Relaxed structures: Pm-3m LaZn(110) on Fd-3m La2Hf2O7(110)

4 cells of LaZn(110) on 1 of La2Hf2O7(110), with [001] along [1-10]; the film is strained by +1.6% and +1.6% in the plane and −1.4% along its normal. The learned potential PET-MAD placed the film on the substrate, for up to three pairs of terminations. DFT then relaxed up to 6 Å on each side of the interface, with the rest of the substrate held and the rest of the film rigid, and the same atoms of each slab alone.

The interface (20 Hf, 40 La, 70 O and 20 Zn atoms), relaxed in r2SCAN+rVV10:
150
Lattice="7.5917 0 0 0 10.7363 0 0 0 46.08" pbc="T T F"
O 1.687 8.109 7.071
O 5.905 8.106 7.076
La 3.79 9.571 7.281
Hf 7.59 9.229 7.415
O 1.476 0.012 7.632
O 6.118 0.011 7.63
O 3.797 0.723 8.909
La 1.924 6.697 9.043
La 5.668 6.697 9.042
O 3.793 8.301 9.098
Hf 1.805 1.203 9.233
Hf 5.788 1.2 9.233
O 0 2.124 9.163
O 3.796 5.185 9.152
O 0.001 5.505 9.18
O 0.002 8.545 9.227
O 2.256 2.701 10.598
O 5.335 2.703 10.595
O 1.581 10.7 10.734
O 6.01 10.699 10.737
La 7.59 4.045 10.898
Hf 3.795 4.097 10.923
Hf 0 9.323 11.124
La 3.795 9.255 11.139
O 2.236 5.364 11.42
O 5.355 5.362 11.422
O 1.579 8.074 11.411
O 6.014 8.072 11.408
O 3.796 0 12.944
La 1.898 1.342 12.944
La 5.694 1.342 12.944
O 0 2.684 12.944
O 3.796 3.165 12.944
O 0 5.849 12.944
Hf 1.898 6.71 12.944
Hf 5.694 6.71 12.944
O 3.796 7.572 12.944
O 0 10.256 12.944
O 2.238 5.368 14.502
O 5.354 5.368 14.502
O 1.558 8.052 14.502
O 6.034 8.052 14.502
La 0 4.026 14.842
Hf 3.796 4.026 14.842
Hf 0 9.394 14.842
La 3.796 9.394 14.842
O 1.558 0 15.182
O 6.034 0 15.182
O 2.238 2.684 15.182
O 5.354 2.684 15.182
O 3.796 0.481 16.74
Hf 1.898 1.342 16.74
Hf 5.694 1.342 16.74
O 0 2.203 16.74
O 3.796 4.887 16.74
O 0 5.368 16.74
La 1.898 6.71 16.74
La 5.694 6.71 16.74
O 3.796 8.052 16.74
O 0 8.533 16.74
O 1.558 0 18.298
O 6.034 0 18.298
O 2.238 2.684 18.298
O 5.354 2.684 18.298
La 0 4.026 18.638
Hf 3.796 4.026 18.638
Hf 0 9.394 18.638
La 3.796 9.394 18.638
O 2.238 5.368 18.977
O 5.354 5.368 18.977
O 1.558 8.052 18.977
O 6.034 8.052 18.977
O 3.796 0.03 20.518
La 1.916 1.401 20.5
La 5.674 1.403 20.5
O 0 5.892 20.474
Hf 1.89 6.673 20.526
Hf 5.702 6.672 20.526
O 3.796 7.574 20.54
O 0.001 10.269 20.533
O 0 2.713 20.578
O 3.796 3.171 20.568
O 2.203 5.318 22.046
O 5.39 5.318 22.047
O 1.556 8.029 22.1
O 6.036 8.029 22.099
Hf 0 9.32 22.375
La 3.796 9.31 22.364
La 0.001 3.996 22.631
Hf 3.796 4.123 22.575
O 1.585 10.713 22.721
O 6.007 10.713 22.72
O 2.28 2.707 22.935
O 5.313 2.707 22.933
Hf 1.848 1.209 24.21
Hf 5.744 1.209 24.209
O 3.796 0.48 24.338
O 0 2.032 24.269
O 3.796 5.225 24.278
O 0.001 5.509 24.275
La 1.919 6.71 24.345
La 5.674 6.709 24.345
O 3.797 8.202 24.339
O 0.001 8.724 24.329
O 1.511 0.174 26.013
O 6.082 0.173 26.01
La 3.798 9.602 26.188
Hf 0.001 9.372 26.253
O 1.651 8.045 26.448
O 5.944 8.043 26.449
La 1.788 1.421 28.256
La 5.808 1.423 28.252
Zn 3.797 4.124 28.62
La 1.853 7.143 28.579
La 5.743 7.141 28.579
Zn 0.005 4.234 28.705
Zn 7.588 9.702 29.094
Zn 3.806 9.856 29.193
Zn 3.81 1.456 30.883
Zn 7.582 1.46 30.956
La 1.913 4.186 31.144
La 5.687 4.2 31.143
Zn 0.011 6.928 31.203
Zn 3.79 6.952 31.272
La 1.896 9.652 31.545
La 5.704 9.635 31.551
La 1.901 1.52 33.902
La 5.697 1.52 33.902
Zn 0.003 4.205 33.902
Zn 3.799 4.205 33.902
La 1.901 6.889 33.902
La 5.697 6.889 33.902
Zn 0.003 9.573 33.902
Zn 3.799 9.573 33.902
La 1.905 4.205 36.435
La 5.701 4.205 36.435
La 1.905 9.573 36.435
La 5.701 9.573 36.435
Zn 0.007 1.524 36.561
Zn 3.803 1.524 36.561
Zn 0.007 6.892 36.561
Zn 3.803 6.892 36.561
La 1.899 1.508 39.036
La 5.695 1.508 39.036
Zn 0.007 4.19 38.962
Zn 3.803 4.19 38.962
La 1.899 6.876 39.036
La 5.695 6.876 39.036
Zn 0.007 9.558 38.962
Zn 3.803 9.558 38.962

The strained slab of Pm-3m LaZn(110) alone (20 La and 20 Zn atoms), relaxed in r2SCAN+rVV10:
40
Lattice="7.5917 0 0 0 10.7363 0 0 0 24" pbc="T T F"
La 1.905 1.524 6.916
La 5.701 1.52 6.919
Zn 0.005 4.206 6.905
Zn 3.805 4.206 6.906
La 1.905 6.888 6.917
La 5.701 6.891 6.917
Zn 0.009 9.574 6.905
Zn 3.801 9.574 6.906
Zn 0.009 1.528 9.366
Zn 3.801 1.527 9.367
La 1.906 4.212 9.402
La 5.702 4.21 9.403
Zn 0.005 6.895 9.367
Zn 3.804 6.896 9.366
La 1.905 9.578 9.403
La 5.702 9.58 9.402
La 1.904 1.527 11.999
La 5.7 1.527 11.999
Zn 0.006 4.211 11.999
Zn 3.802 4.211 11.999
La 1.904 6.895 11.999
La 5.7 6.895 11.999
Zn 0.006 9.579 11.999
Zn 3.802 9.579 11.999
La 1.908 4.211 14.532
La 5.704 4.211 14.532
La 1.908 9.579 14.532
La 5.704 9.579 14.532
Zn 0.01 1.53 14.657
Zn 3.806 1.53 14.657
Zn 0.01 6.898 14.657
Zn 3.806 6.898 14.657
La 1.903 1.514 17.133
La 5.699 1.514 17.133
Zn 0.011 4.196 17.058
Zn 3.806 4.196 17.058
La 1.903 6.882 17.133
La 5.699 6.882 17.133
Zn 0.011 9.564 17.058
Zn 3.806 9.564 17.058
